Relaxed point defects in In2TeSe (P-6m2)

Each is one defect in a periodic cell, named by the atoms that it adds and removes. Nearby atoms may have rearranged, and its site needn't be the most stable one. Unless it was free, the lattice is the bulk crystal's, which may come from another functional.

One interstitial In atom (In29Se14Te14, charge +1), relaxed in HSE06:
57
Lattice="8.3389 7.2217 0 -2.0847 10.8325 0 0 0 17.249" pbc="T T T"
In 8.158 7.143 1.193
In 4.133 7.426 1.184
In 2.058 10.807 1.247
In 6.431 10.759 1.207
In 2.042 3.68 1.26
In 4.214 14.494 1.279
In -0.022 7.243 1.365
Te 4.157 4.979 2.602
Te -0.141 12.006 2.57
Te 4.269 11.98 2.574
Te -0.003 4.825 2.803
Te 6.217 8.427 2.757
Te 2.064 8.466 2.786
Te 6.233 15.686 2.81
In 2.083 13.241 4.321
Se 0.018 7.212 6.099
Se 4.191 7.21 6.095
Se 6.267 10.806 6.096
Se 6.253 18.042 6.099
Se 2.103 3.578 6.3
Se 2.095 10.838 6.296
Se 4.15 14.409 6.303
In -0.045 2.354 7.341
In 2.109 6.07 7.319
In 6.268 6.066 7.333
In -0.047 9.587 7.325
In 4.238 9.581 7.33
In 6.33 13.182 7.318
In 2.091 13.216 7.602
In 0 2.381 10.133
In 2.105 6.023 10.105
In 6.276 6.027 10.123
In 0.001 9.609 10.113
In 4.203 9.607 10.12
In 6.296 13.212 10.107
In 2.101 13.227 10.344
Se 2.047 3.635 11.315
Se 0.017 7.209 11.276
Se 4.177 7.204 11.29
Se -2.064 10.816 11.304
Se 2.096 10.761 11.316
Se 6.261 10.826 11.298
Se 4.239 14.458 11.305
Te 6.246 8.438 14.212
Te 4.168 4.813 14.338
Te -0.003 4.876 14.295
Te 2.005 8.416 14.293
Te 6.268 15.595 14.292
Te 4.155 12.037 14.357
Te -0.037 12.055 14.351
In 8.275 7.18 15.683
In 4.159 7.279 15.67
In 2.061 10.81 15.739
In 6.299 10.807 15.695
In 2.053 3.648 15.75
In -0.016 7.226 15.835
In 4.188 14.458 15.769

One interstitial In atom (In29Se14Te14, charge +3), relaxed in HSE06:
57
Lattice="8.3389 7.2217 0 -2.0847 10.8325 0 0 0 17.249" pbc="T T T"
In 4.256 14.49 1.145
In 1.973 3.665 1.184
In 2.013 10.716 1.177
In 6.423 10.762 1.349
In 8.211 7.122 1.366
In -0.017 7.209 1.373
In 4.134 7.405 1.374
Te 4.098 12.047 2.542
Te 4.162 4.747 2.589
Te 0.02 12.082 2.644
Te 6.204 15.589 2.844
Te 0.034 4.821 2.869
Te 6.246 8.43 2.894
Te 2.019 8.465 2.86
In 2.136 13.235 4.414
Se 4.181 7.268 6.04
Se 6.32 10.821 6.028
Se 6.23 18.024 6.05
Se 0.023 7.221 6.06
Se 2.245 3.539 6.225
Se 2.089 10.993 6.222
Se 4.052 14.349 6.24
In 0.014 2.343 7.26
In 2.134 6.086 7.266
In 6.218 6.06 7.265
In -0.053 9.61 7.263
In 4.261 9.657 7.255
In 6.334 13.173 7.27
In 2.097 13.236 7.741
In 0.032 2.418 10.068
In 2.104 6.008 10.072
In 6.27 6.003 10.071
In 0.032 9.638 10.07
In 4.183 9.642 10.063
In 6.268 13.24 10.078
In 2.103 13.24 10.473
Se 0.015 7.228 11.206
Se 4.185 7.227 11.199
Se -2.069 10.837 11.197
Se 6.267 10.828 11.211
Se 2.026 3.66 11.343
Se 2.102 10.745 11.339
Se 4.26 14.487 11.342
Te -0.085 4.855 14.321
Te 4.135 4.863 14.336
Te 2.049 8.346 14.335
Te -0.062 12.033 14.317
Te 4.157 11.996 14.345
Te 6.301 15.692 14.339
Te 6.221 8.412 14.419
In 4.186 14.459 15.644
In 2.026 3.634 15.676
In 2.033 10.786 15.673
In 0 0.006 15.818
In -0.019 7.211 15.842
In 4.133 7.222 15.829
In 6.247 10.839 15.806

One Te vacancy (In28Se14Te13), relaxed in r2SCAN+rVV10:
55
Lattice="8.3389 7.2217 0 -2.0847 10.8325 0 0 0 17.249" pbc="T T T"
In 2.058 3.101 1.387
In 0.084 7.111 1.44
In 4.11 7.181 1.421
In -1.645 11.048 1.365
In 1.64 11.133 1.422
In 4.21 14.609 1.439
In 6.122 10.786 1.476
Te 0.047 4.615 2.82
Te 3.987 4.685 2.813
Te 6.391 8.274 2.764
Te 2.059 8.599 2.807
Te 3.999 12.131 2.801
Te 6.399 15.78 2.809
Se 2.091 3.597 6.042
Se 0.01 7.225 6.016
Se 4.183 7.234 5.988
Se 2.076 10.85 6.023
Se 6.26 10.842 6.003
Se -2.056 10.855 6.03
Se 4.182 14.458 6.015
In -0.002 2.419 7.227
In 2.107 6.029 7.192
In 6.267 6.033 7.192
In 0.014 9.628 7.222
In 4.183 9.636 7.188
In 2.11 13.248 7.222
In 6.266 13.244 7.205
In 0.004 2.419 10.025
In 2.108 6.038 9.992
In 6.259 6.025 9.993
In 0.018 9.63 10.019
In 4.197 9.632 9.991
In 2.11 13.247 10.019
In 6.273 13.243 10.008
Se 2.098 3.637 11.181
Se 0.017 7.221 11.2
Se 4.181 7.235 11.197
Se 8.337 7.22 11.186
Se 2.115 10.831 11.186
Se 6.254 10.844 11.214
Se 4.189 14.458 11.198
Te -0.008 12.053 14.187
Te 4.129 4.81 14.432
Te 6.271 15.637 14.45
Te -0.043 4.782 14.472
Te 6.227 8.417 14.496
Te 2.064 8.451 14.46
Te 4.135 12.076 14.504
In 2.069 3.503 15.846
In -1.976 10.881 15.818
In 0.015 7.188 15.915
In 4.128 7.202 15.902
In 1.966 10.904 15.865
In 4.163 14.517 15.917
In 6.205 10.831 15.952

One Te vacancy (In28Se14Te13), relaxed in HSE06:
55
Lattice="8.3389 7.2217 0 -2.0847 10.8325 0 0 0 17.249" pbc="T T T"
In 2.057 3.116 1.387
In 0.076 7.116 1.44
In 4.106 7.182 1.427
In -1.661 11.038 1.363
In 1.647 11.121 1.426
In 4.207 14.608 1.442
In 6.125 10.787 1.477
Te 0.059 4.623 2.81
Te 3.984 4.682 2.808
Te 6.392 8.269 2.756
Te 2.043 8.592 2.803
Te 3.99 12.136 2.787
Te 6.397 15.789 2.802
Se 0.011 7.228 6.031
Se 4.183 7.234 6.004
Se 2.09 10.845 6.043
Se 6.265 10.844 6.024
Se 4.184 14.452 6.033
Se 2.094 3.61 6.053
Se -2.062 10.849 6.051
In 0.007 2.421 7.225
In 2.108 6.035 7.194
In 6.263 6.028 7.194
In 0.019 9.63 7.219
In 4.192 9.632 7.192
In 2.107 13.248 7.219
In 6.272 13.245 7.208
In 0.009 2.421 10.018
In 2.109 6.028 9.989
In 6.271 6.029 9.99
In 0.019 9.63 10.011
In 4.191 9.638 9.989
In 2.114 13.246 10.011
In 6.274 13.244 10.004
Se 2.103 3.626 11.169
Se 0.02 7.221 11.174
Se 4.183 7.234 11.167
Se -2.076 10.838 11.173
Se 2.105 10.835 11.173
Se 6.257 10.842 11.188
Se 4.189 14.462 11.175
Te -0.012 12.044 14.191
Te -0.041 4.775 14.484
Te 4.122 4.804 14.457
Te 6.234 8.418 14.505
Te 2.056 8.459 14.48
Te 4.125 12.074 14.517
Te 6.272 15.646 14.47
In 2.064 3.49 15.847
In -1.976 10.886 15.82
In 0.01 7.186 15.916
In 4.13 7.206 15.904
In 6.202 10.831 15.95
In 1.957 10.91 15.87
In 4.164 14.51 15.92

One Te vacancy (In28Se14Te13, charge -1, atomic moments summing to 0.6 μB), relaxed in HSE06:
55
Lattice="8.3389 7.2217 0 -2.0847 10.8325 0 0 0 17.249" pbc="T T T"
In 0.375 0.438 1.423
In 1.892 2.995 1.436
In 4.06 7.122 1.411
In 0.03 7.191 1.427
In 4.206 14.604 1.431
In 6.127 10.787 1.476
In 1.713 11.142 1.49
Te 3.923 4.598 2.74
Te 6.366 15.923 2.735
Te -0.003 4.722 2.802
Te 6.245 8.285 2.785
Te 2.061 8.557 2.791
Te 4.087 12.164 2.823
Se 2.091 3.61 6.046
Se 0.01 7.233 6.025
Se 4.182 7.231 6.001
Se 2.092 10.847 6.038
Se 6.27 10.841 6.025
Se -2.061 10.851 6.043
Se 4.182 14.455 6.026
In 0.01 2.418 7.224
In 2.105 6.035 7.187
In 6.266 6.029 7.188
In 0.02 9.633 7.216
In 4.194 9.63 7.187
In 6.271 13.248 7.198
In 2.106 13.252 7.213
In 0.018 2.415 10.017
In 2.106 6.023 9.984
In 6.281 6.029 9.985
In 0.022 9.632 10.013
In 4.189 9.635 9.985
In 2.114 13.245 10.01
In 6.275 13.244 9.998
Se 2.106 3.624 11.173
Se 0.02 7.222 11.173
Se 4.186 7.227 11.156
Se -2.071 10.837 11.18
Se 2.109 10.835 11.176
Se 6.261 10.838 11.176
Se 4.191 14.461 11.173
Te 0.03 12.013 14.258
Te 2.081 8.425 14.433
Te -0.011 4.761 14.49
Te 4.134 4.769 14.457
Te 6.254 8.398 14.494
Te 4.172 12.053 14.455
Te 6.278 15.66 14.467
In 2.084 3.477 15.913
In 0.028 7.193 15.897
In 4.145 7.184 15.887
In 6.22 10.815 15.939
In -1.97 10.876 15.892
In 2.055 10.859 15.909
In 4.187 14.466 15.9

One Te vacancy (In28Se14Te13, charge +2), relaxed in HSE06:
55
Lattice="8.3389 7.2217 0 -2.0847 10.8325 0 0 0 17.249" pbc="T T T"
In 2.055 4.036 1.198
In 7.978 7.014 1.211
In 2.436 10.645 1.214
In -0.018 7.211 1.438
In 6.226 10.824 1.431
In 4.144 14.479 1.408
In 4.125 7.208 1.492
Te -0.003 4.744 2.92
Te 4.098 4.746 2.928
Te 6.272 8.402 2.915
Te 2.017 8.493 2.93
Te 4.108 12.086 2.899
Te 6.255 15.686 2.909
Se 4.191 7.225 6.048
Se 2.103 3.604 6.059
Se 0.024 7.228 6.057
Se -2.055 10.838 6.057
Se 2.097 10.837 6.055
Se 6.276 10.832 6.055
Se 4.186 14.445 6.06
In 0.027 2.405 7.245
In 2.115 6.014 7.231
In 6.283 6.026 7.231
In 0.026 9.634 7.247
In 4.188 9.631 7.23
In 2.107 13.236 7.244
In 6.282 13.239 7.233
In 0.02 2.413 10.038
In 2.107 6.02 10.025
In 6.282 6.024 10.027
In 0.023 9.629 10.039
In 4.192 9.637 10.025
In 2.114 13.243 10.036
In 6.28 13.242 10.027
Se 2.106 3.615 11.207
Se 0.02 7.22 11.205
Se 4.187 7.228 11.192
Se -2.065 10.839 11.212
Se 2.103 10.837 11.21
Se 6.268 10.84 11.208
Se 4.195 14.452 11.203
Te -0.022 12.045 14.337
Te -0.089 4.837 14.402
Te 4.201 4.87 14.394
Te 2.059 8.352 14.423
Te 6.161 8.449 14.424
Te 4.185 12.072 14.404
Te 6.243 15.605 14.404
In 2.075 3.641 15.682
In 8.312 7.229 15.695
In 2.074 10.822 15.696
In -0.026 7.211 15.901
In 4.145 7.216 15.933
In 6.224 10.832 15.896
In 4.153 14.458 15.875

One Te vacancy (In28Se14Te13, charge -2), relaxed in HSE06:
55
Lattice="8.3389 7.2217 0 -2.0847 10.8325 0 0 0 17.249" pbc="T T T"
In 1.664 3.2 1.441
In 4.109 7.067 1.401
In -0.004 7.256 1.423
In 4.162 14.525 1.39
In 6.032 10.775 1.499
In 1.529 10.885 1.524
In -1.42 11.332 1.484
Te 3.902 4.564 2.71
Te 6.305 8.256 2.715
Te 6.275 15.915 2.704
Te 3.905 12.099 2.774
Te -0.187 4.853 2.855
Te 2.122 8.373 2.865
Se 2.083 3.615 6.046
Se -0.002 7.236 6.032
Se 4.183 7.229 5.997
Se -2.061 10.848 6.035
Se 2.083 10.848 6.046
Se 6.257 10.837 6.027
Se 4.17 14.456 6.024
In 0.004 2.414 7.217
In 2.102 6.044 7.187
In 6.267 6.031 7.188
In 0.013 9.635 7.223
In 4.187 9.625 7.188
In 6.256 13.248 7.201
In 2.098 13.258 7.219
In 0.017 2.408 10.013
In 2.106 6.018 9.989
In 6.287 6.025 9.99
In 0.018 9.634 10.022
In 4.184 9.632 9.986
In 2.109 13.246 10.022
In 6.264 13.242 10.006
Se 2.097 3.62 11.182
Se 0.017 7.22 11.174
Se 4.191 7.226 11.157
Se -2.072 10.839 11.193
Se 2.108 10.835 11.186
Se 6.262 10.827 11.173
Se 4.186 14.461 11.19
Te 0.12 12.046 14.332
Te -0.029 4.795 14.439
Te 4.193 4.793 14.395
Te 2.122 8.418 14.386
Te 4.252 12.044 14.352
Te 6.307 15.713 14.5
Te 6.331 8.401 14.556
In 4.208 14.427 15.847
In 2.101 3.588 15.907
In 0.075 7.211 15.88
In 4.172 7.183 15.87
In 2.2 10.843 15.96
In 6.238 10.848 15.95
In -1.872 10.905 15.99

One Te vacancy (In28Se14Te13, charge +1, atomic moments summing to 0.5 μB), loosely relaxed in HSE06:
55
Lattice="8.3389 7.2217 0 -2.0847 10.8325 0 0 0 17.249" pbc="T T T"
In 2.015 3.207 1.329
In -1.734 11.034 1.318
In 0.058 7.126 1.419
In 4.116 7.201 1.421
In 1.744 11.067 1.365
In 4.202 14.605 1.414
In 6.13 10.793 1.457
Te 0.036 4.643 2.809
Te 3.978 4.681 2.757
Te 6.379 8.291 2.76
Te 2.034 8.582 2.787
Te 4.001 12.143 2.77
Te 6.382 15.805 2.768
Se 4.192 7.224 6.042
Se 2.105 3.599 6.076
Se 0.021 7.218 6.061
Se -2.051 10.841 6.073
Se 2.1 10.836 6.071
Se 6.274 10.836 6.057
Se 4.198 14.446 6.062
In 2.118 6.019 7.226
In 6.281 6.021 7.226
In 0.029 9.621 7.247
In 4.199 9.625 7.229
In 2.12 13.24 7.245
In 6.283 13.236 7.243
In 0.018 2.41 7.251
In 0.015 2.417 10.045
In 2.113 6.02 10.026
In 6.279 6.024 10.028
In 0.027 9.624 10.04
In 4.199 9.633 10.03
In 2.122 13.245 10.038
In 6.282 13.239 10.041
Se 2.11 3.614 11.207
Se 0.028 7.218 11.216
Se 4.188 7.226 11.207
Se -2.063 10.837 11.209
Se 2.107 10.835 11.208
Se 6.265 10.837 11.229
Se 4.196 14.456 11.216
Te -0.036 12.049 14.194
Te -0.076 4.795 14.433
Te 4.126 4.826 14.448
Te 6.261 15.642 14.439
Te 2.049 8.434 14.458
Te 6.204 8.431 14.462
Te 4.135 12.073 14.488
In 2.036 3.529 15.765
In -2.028 10.88 15.756
In 1.964 10.897 15.776
In -0.009 7.184 15.897
In 4.133 7.221 15.899
In 6.205 10.829 15.932
In 4.162 14.503 15.894

One interstitial Te atom (In28Se14Te15), loosely relaxed in r2SCAN+rVV10:
57
Lattice="8.3389 7.2217 0 -2.0847 10.8325 0 0 0 17.249" pbc="T T T"
In 4.198 7.024 1.391
In 0.057 7.103 1.38
In 1.957 10.831 1.381
In 6.326 10.816 1.383
In -1.958 10.88 1.393
In 4.089 14.503 1.378
In 2.101 3.548 2.596
Te 4.128 12.01 2.704
Te 2.135 8.351 2.779
Te 6.28 8.388 2.77
Te 6.3 15.625 2.756
Te -0.216 4.904 3.124
Te 4.433 4.92 3.268
Te 0.006 11.702 3.251
Se 0.033 7.259 6.041
Se 2.13 10.832 6.045
Se 6.269 10.817 6.036
Se 2.109 3.612 6.101
Se 8.32 7.205 6.065
Se 4.186 7.254 6.056
Se 4.235 14.409 6.055
In -0.005 2.389 7.232
In 6.246 5.992 7.232
In 2.109 6.061 7.231
In 4.202 9.643 7.243
In 0.026 9.656 7.229
In 2.151 13.225 7.231
In 6.326 13.22 7.231
In -0.007 2.389 10.015
In 6.246 5.993 10.017
In 2.109 6.063 10.017
In 4.203 9.639 10.005
In 0.027 9.656 10.019
In 2.154 13.225 10.016
In 6.328 13.219 10.017
Se 2.11 3.611 11.146
Se 8.321 7.206 11.183
Se 0.034 7.26 11.209
Se 4.185 7.251 11.197
Se 2.132 10.832 11.201
Se 6.268 10.816 11.212
Se 4.238 14.409 11.192
Te 4.446 4.938 13.962
Te 0.007 11.695 13.993
Te -0.221 4.904 14.118
Te 2.141 8.356 14.476
Te 6.28 8.39 14.481
Te 4.132 12.012 14.545
Te 6.302 15.63 14.492
In 2.109 3.552 14.605
In 4.199 7.021 15.863
In 0.061 7.102 15.862
In 1.958 10.842 15.873
In 6.329 10.816 15.869
In -1.956 10.884 15.857
In 4.088 14.508 15.862
Te 2.869 3.44 17.231

One interstitial Te atom (In28Se14Te15, charge +2), relaxed in HSE06:
57
Lattice="8.3389 7.2217 0 -2.0847 10.8325 0 0 0 17.249" pbc="T T T"
Te 1.332 3.527 0.346
In 2.286 10.795 1.14
In 8.11 7.195 1.25
In 6.313 10.945 1.337
In -0.049 7.213 1.411
In 4.048 7.277 1.446
In 4.024 14.434 1.384
Te -0.019 12.362 2.098
Te 6.208 8.547 2.773
Te 1.947 8.572 2.826
Te 4.078 12.046 2.821
Te 6.146 15.715 2.772
Te 4.458 5.079 3.166
Te -0.478 5.128 3.278
In 1.999 3.962 3.625
Se -2.068 10.774 6.024
Se 2.09 10.78 6.038
Se 4.239 14.362 6.045
Se 0.035 7.219 6.114
Se 4.18 7.2 6.079
Se 6.248 10.769 6.084
Se 2.096 3.554 6.281
In 6.278 5.941 7.209
In -0.114 2.256 7.299
In 2.116 6.11 7.334
In 0.014 9.63 7.277
In 4.167 9.588 7.262
In 2.257 13.109 7.279
In 6.315 13.175 7.271
In 6.263 5.946 10.001
In 4.195 9.578 10.041
In -0.005 2.324 10.081
In 2.111 5.988 10.109
In 0.014 9.595 10.063
In 2.14 13.17 10.065
In 6.291 13.175 10.056
Se 2.106 3.54 11.182
Se 0.012 7.189 11.224
Se 4.212 7.176 11.208
Se 2.118 10.773 11.221
Se 6.267 10.772 11.226
Se 4.203 14.393 11.205
Se 6.23 17.974 11.216
Te -0.034 11.666 14.079
Te -0.116 4.859 14.217
Te 4.336 4.896 14.231
Te 4.165 12.04 14.306
Te 2.069 8.269 14.375
Te 6.157 8.413 14.445
Te 6.223 15.533 14.49
In 2.153 3.417 14.936
In 2.114 10.742 15.635
In 8.303 7.205 15.75
In 6.246 10.861 15.804
In 0.017 7.122 15.884
In 4.12 7.14 15.915
In 4.091 14.367 15.862

One interstitial Te atom (In28Se14Te15, charge +1, atomic moments summing to 0.6 μB), relaxed in HSE06:
57
Lattice="8.3389 7.2217 0 -2.0847 10.8325 0 0 0 17.249" pbc="T T T"
Te 1.299 3.318 0.267
In 6.433 10.878 1.331
In 0.034 7.069 1.386
In 4.165 7.159 1.387
In -1.983 10.89 1.354
In 2.015 10.864 1.374
In 4.064 14.407 1.364
Te 6.291 8.453 2.711
Te 4.17 11.978 2.725
Te 6.229 15.608 2.671
Te 2.063 8.404 2.762
In 2.111 3.629 3.027
Te 4.478 4.988 3.158
Te 0.019 11.694 3.197
Te -0.302 4.993 3.272
Se 2.108 3.593 6.135
Se 0.014 7.235 6.083
Se 4.178 7.226 6.067
Se 2.116 10.814 6.068
Se 6.255 10.812 6.08
Se 4.213 14.408 6.063
Se 6.227 18.026 6.071
In 6.242 5.978 7.245
In 0.009 9.648 7.237
In -0.032 2.358 7.252
In 2.104 6.063 7.256
In 4.187 9.611 7.26
In 2.17 13.195 7.258
In 6.291 13.219 7.257
In -0.009 2.378 10.035
In 2.097 6.032 10.04
In 6.237 5.984 10.031
In 0.006 9.648 10.02
In 4.175 9.611 10.031
In 2.127 13.216 10.043
In 6.276 13.225 10.04
Se 2.092 3.597 11.164
Se 0.01 7.246 11.182
Se 4.171 7.219 11.213
Se 2.097 10.818 11.208
Se 6.249 10.809 11.194
Se 4.191 14.42 11.221
Se 6.23 18.03 11.19
Te -0.285 4.964 14.029
Te -0.051 11.798 14.094
Te 4.278 4.943 14.161
Te 4.053 12.012 14.441
Te 2.015 8.405 14.491
Te 6.22 8.425 14.502
Te 6.179 15.604 14.528
In 1.983 3.621 14.851
In -2.047 10.858 15.848
In 6.261 10.907 15.791
In 4.008 14.431 15.846
In -0.035 7.081 15.857
In 4.116 7.168 15.873
In 1.937 10.864 15.854

One interstitial Te atom (In28Se14Te15), relaxed in HSE06:
57
Lattice="8.3389 7.2217 0 -2.0847 10.8325 0 0 0 17.249" pbc="T T T"
In 4.188 7.026 1.389
In 0.056 7.105 1.382
In 1.961 10.842 1.379
In 6.325 10.815 1.384
In -1.961 10.881 1.39
In 4.094 14.5 1.38
In 2.093 3.557 2.575
Te 6.272 8.38 2.748
Te 4.133 12.012 2.693
Te 6.299 15.631 2.737
Te 2.129 8.363 2.761
Te -0.23 4.912 3.123
Te 4.43 4.923 3.247
Te 0.003 11.706 3.23
Se 6.277 10.822 6.049
Se 2.112 3.609 6.113
Se 0.033 7.248 6.055
Se 4.19 7.244 6.068
Se 2.128 10.829 6.064
Se 4.231 14.414 6.071
Se 6.245 18.038 6.082
In -0.001 2.389 7.233
In 6.254 5.993 7.234
In 2.112 6.055 7.232
In 0.03 9.646 7.231
In 4.209 9.639 7.24
In 2.151 13.224 7.233
In 6.321 13.222 7.232
In -0.002 2.388 10.014
In 6.253 5.993 10.014
In 2.113 6.058 10.015
In 0.03 9.647 10.018
In 4.21 9.639 10.006
In 2.153 13.223 10.014
In 6.322 13.223 10.015
Se 2.112 3.61 11.135
Se 0.034 7.248 11.193
Se 4.19 7.245 11.18
Se 2.13 10.829 11.182
Se 6.277 10.822 11.198
Se 4.231 14.414 11.177
Se 6.245 18.037 11.166
Te 4.438 4.931 13.993
Te 0.003 11.7 14.014
Te -0.235 4.915 14.12
Te 2.133 8.367 14.49
Te 6.273 8.38 14.501
Te 6.3 15.633 14.51
In 2.096 3.559 14.637
Te 4.134 12.012 14.556
In 4.188 7.024 15.862
In 0.059 7.106 15.863
In 1.96 10.849 15.873
In 6.327 10.815 15.866
In -1.96 10.883 15.859
In 4.094 14.501 15.863
Te 2.903 3.426 17.234

One interstitial Te atom (In28Se14Te15, charge -2), relaxed in HSE06:
57
Lattice="8.3389 7.2217 0 -2.0847 10.8325 0 0 0 17.249" pbc="T T T"
In 1.937 3.706 1.386
In 3.978 7.333 1.381
In -0.199 7.352 1.386
In 8.124 7.354 1.395
In 6.029 10.932 1.377
In 1.903 10.968 1.384
In 3.989 14.595 1.385
Te -0.194 4.912 2.78
Te 1.889 8.552 2.822
Te -0.204 12.139 2.842
Te 3.975 12.189 2.831
Te 3.977 4.939 2.859
Te 6.027 8.545 2.852
Te 6.06 15.78 2.853
Se 7.921 7.452 5.675
Se 0.204 6.954 5.854
Se 2.497 10.796 5.872
Se 2.229 3.361 6.049
Se 6.437 10.953 6.009
Se 4.108 7.168 6.066
Se 4.263 14.464 6.137
In 0.037 2.279 7.213
In 2.162 5.755 7.202
In 6.315 6.111 7.217
In 4.486 9.606 7.185
In 2.249 13.058 7.222
In 6.428 13.334 7.219
In 1.227 8.94 7.335
Te -0.992 10.112 8.493
In 0.043 2.254 10.03
In 2.164 5.809 9.985
In 6.346 6.117 10.027
In 4.431 9.579 9.989
In 2.235 13.098 10.005
In 6.399 13.288 10.003
In 0.91 9.116 10.15
Se 4.264 14.462 11.107
Se 2.218 3.405 11.167
Se 4.109 7.178 11.152
Se 6.397 10.912 11.201
Se 0.181 6.922 11.395
Se 2.497 10.816 11.371
Se 7.97 7.424 11.57
Te 3.975 4.935 14.387
Te 1.882 8.548 14.432
Te 6.031 8.544 14.393
Te -0.209 12.14 14.404
Te 3.974 12.19 14.416
Te 6.061 15.782 14.394
Te -0.197 4.907 14.473
In 1.937 3.705 15.865
In -0.207 7.348 15.868
In 3.982 7.331 15.864
In 8.123 7.353 15.857
In 6.024 10.927 15.873
In 1.898 10.97 15.86
In 3.989 14.596 15.862

One interstitial Te atom (In28Se14Te15, charge -1, atomic moments summing to 0.6 μB), relaxed in HSE06:
57
Lattice="8.3389 7.2217 0 -2.0847 10.8325 0 0 0 17.249" pbc="T T T"
In 2.137 3.61 1.337
In -2.057 10.798 1.347
In 6.269 10.837 1.347
In 0.088 7.203 1.405
In 4.179 7.248 1.385
In 2.118 10.777 1.374
In 4.202 14.4 1.408
Te 0.029 4.773 2.795
Te 4.205 4.828 2.79
Te 6.292 8.427 2.784
Te 0.024 12.027 2.765
Te 4.173 11.995 2.829
Te 6.299 15.612 2.793
Te 2.118 8.42 2.894
Se 2.248 3.72 5.694
Se 6.274 17.919 5.66
Se 6.154 10.905 5.805
Se 0.036 7.184 6.021
Se 4.213 7.22 6.074
Se 2.051 10.839 6.096
Se 4.2 14.461 6.077
In 0.042 2.443 6.424
In 2.111 5.948 7.185
In 6.393 6.09 7.194
In -0.092 9.646 7.192
In 4.208 9.646 7.187
In 6.297 13.214 7.191
In 2.025 13.291 7.197
Te 0.534 1.731 8.933
In 2.15 5.924 9.989
In 6.405 6.08 9.996
In -0.142 9.627 9.986
In 4.2 9.683 9.969
In 6.29 13.192 9.979
In 1.991 13.282 9.981
Se 4.229 7.264 11.05
Se 2.003 10.816 11.03
Se 4.198 14.438 11.029
Se 0.06 7.137 11.096
Se 5.981 10.989 11.376
Se 2.476 3.84 11.54
In 0.043 2.415 11.631
Se 6.258 17.593 11.629
Te 0.035 4.803 14.399
Te 2.104 8.391 14.371
Te 6.284 8.42 14.409
Te 0.032 12.011 14.412
Te 4.152 12.03 14.422
Te 4.267 4.84 14.466
Te 6.294 15.547 14.489
In 2.149 3.608 15.817
In -2.056 10.786 15.828
In 6.274 10.841 15.826
In 0.088 7.187 15.895
In 4.189 7.253 15.872
In 2.117 10.772 15.854
In 4.201 14.391 15.923

Te in place of one In atom (In27Se14Te15, atomic moments summing to 0.6 μB), loosely relaxed in r2SCAN+rVV10:
56
Lattice="8.3389 7.2217 0 -2.0847 10.8325 0 0 0 17.249" pbc="T T T"
Te 6.168 17.876 0.763
In 1.961 3.599 1.29
In 2.022 10.786 1.326
In 4.168 7.175 1.537
In 6.179 10.666 1.528
In -0.219 7.278 1.574
In 4.259 14.507 1.565
Te -0.359 11.845 2.501
Te 4.039 11.998 2.837
Te 4.029 4.672 2.858
Te -0.055 4.757 2.857
Te 2.016 8.429 2.852
Te 6.183 8.337 3.076
Te 6.171 15.492 3.304
Se 2.076 3.586 6.033
Se 0.022 7.224 6.049
Se 4.186 7.22 6.033
Se 6.254 10.844 6.033
Se 2.065 10.852 6.03
Se -2.066 10.846 6.082
Se 4.134 14.444 6.073
In -0.002 2.421 7.244
In 2.106 6.011 7.207
In 6.264 6.024 7.245
In 0.02 9.63 7.245
In 4.168 9.64 7.197
In 6.259 13.256 7.212
In 2.063 13.237 7.261
In 0.008 2.442 10.032
In 2.11 6.049 9.994
In 6.263 6.033 10.036
In 0.026 9.637 10.035
In 4.199 9.638 9.995
In 6.267 13.267 10.009
In 2.088 13.245 10.051
Se 0.015 0.024 11.21
Se 2.086 3.665 11.204
Se 0.02 7.228 11.203
Se 4.176 7.246 11.208
Se 2.125 10.821 11.211
Se 6.254 10.867 11.203
Se 4.177 14.457 11.215
Te 0.253 12.236 14.136
Te 6.126 8.566 14.295
Te 6.292 15.637 14.344
Te -0.061 4.89 14.506
Te 4.258 4.923 14.5
Te 2.083 8.389 14.544
Te 4.24 12.148 14.557
In 0.144 0.226 15.258
In 2.114 3.683 15.79
In 2.09 10.884 15.821
In -0.057 7.294 16.032
In 4.26 7.294 16.003
In 6.273 10.814 16
In 4.255 14.581 16.016

Te in place of one In atom (In27Se14Te15, charge +2, atomic moments summing to 0.6 μB), relaxed in HSE06:
56
Lattice="8.3389 7.2217 0 -2.0847 10.8325 0 0 0 17.249" pbc="T T T"
Te -1.801 10.674 1.156
In 1.981 3.694 1.426
In 4.07 14.498 1.434
In -0.022 7.221 1.505
In 4.152 7.223 1.508
In 6.228 10.764 1.528
In 2.097 10.866 1.496
Te 4.061 4.784 2.934
Te 2.05 8.465 2.927
Te -0.148 12.022 2.861
Te 4.17 12.115 2.914
Te 6.183 15.798 2.878
Te -0.073 4.834 2.966
Te 6.218 8.375 2.988
Se 2.126 3.576 6.045
Se 4.228 7.218 6.049
Se 0.028 7.23 6.056
Se -2.036 10.824 6.094
Se 2.123 10.823 6.06
Se 6.299 10.826 6.069
Se 4.225 14.445 6.057
In 0.046 2.401 7.234
In 2.135 6.007 7.19
In 6.303 6.009 7.232
In 0.054 9.623 7.245
In 4.222 9.618 7.235
In 2.138 13.225 7.23
In 6.304 13.235 7.245
In 0.037 2.501 10.025
In 2.124 6.008 9.985
In 6.207 5.958 10.022
In 0.133 9.575 10.04
In 4.227 9.62 10.028
In 2.117 13.216 10.023
In 6.288 13.253 10.035
Se 2.131 3.627 11.199
Se 0.056 7.194 11.211
Se 4.177 7.21 11.2
Se -2.059 10.829 11.159
Se 2.152 10.824 11.225
Se 6.284 10.853 11.216
Se 4.181 14.42 11.217
In 8.292 7.24 13.968
Te 5.939 8.61 14.3
Te 0.218 12.216 14.291
Te 6.207 15.352 14.271
Te 4.09 4.848 14.473
Te -0.099 4.867 14.495
Te 2.036 8.417 14.542
Te 4.108 12.038 14.611
In 1.978 3.662 15.903
In 4.082 14.513 15.918
In 4.156 7.201 15.976
In -0.046 7.274 15.98
In 1.998 10.805 15.981
In 6.254 10.841 16.004
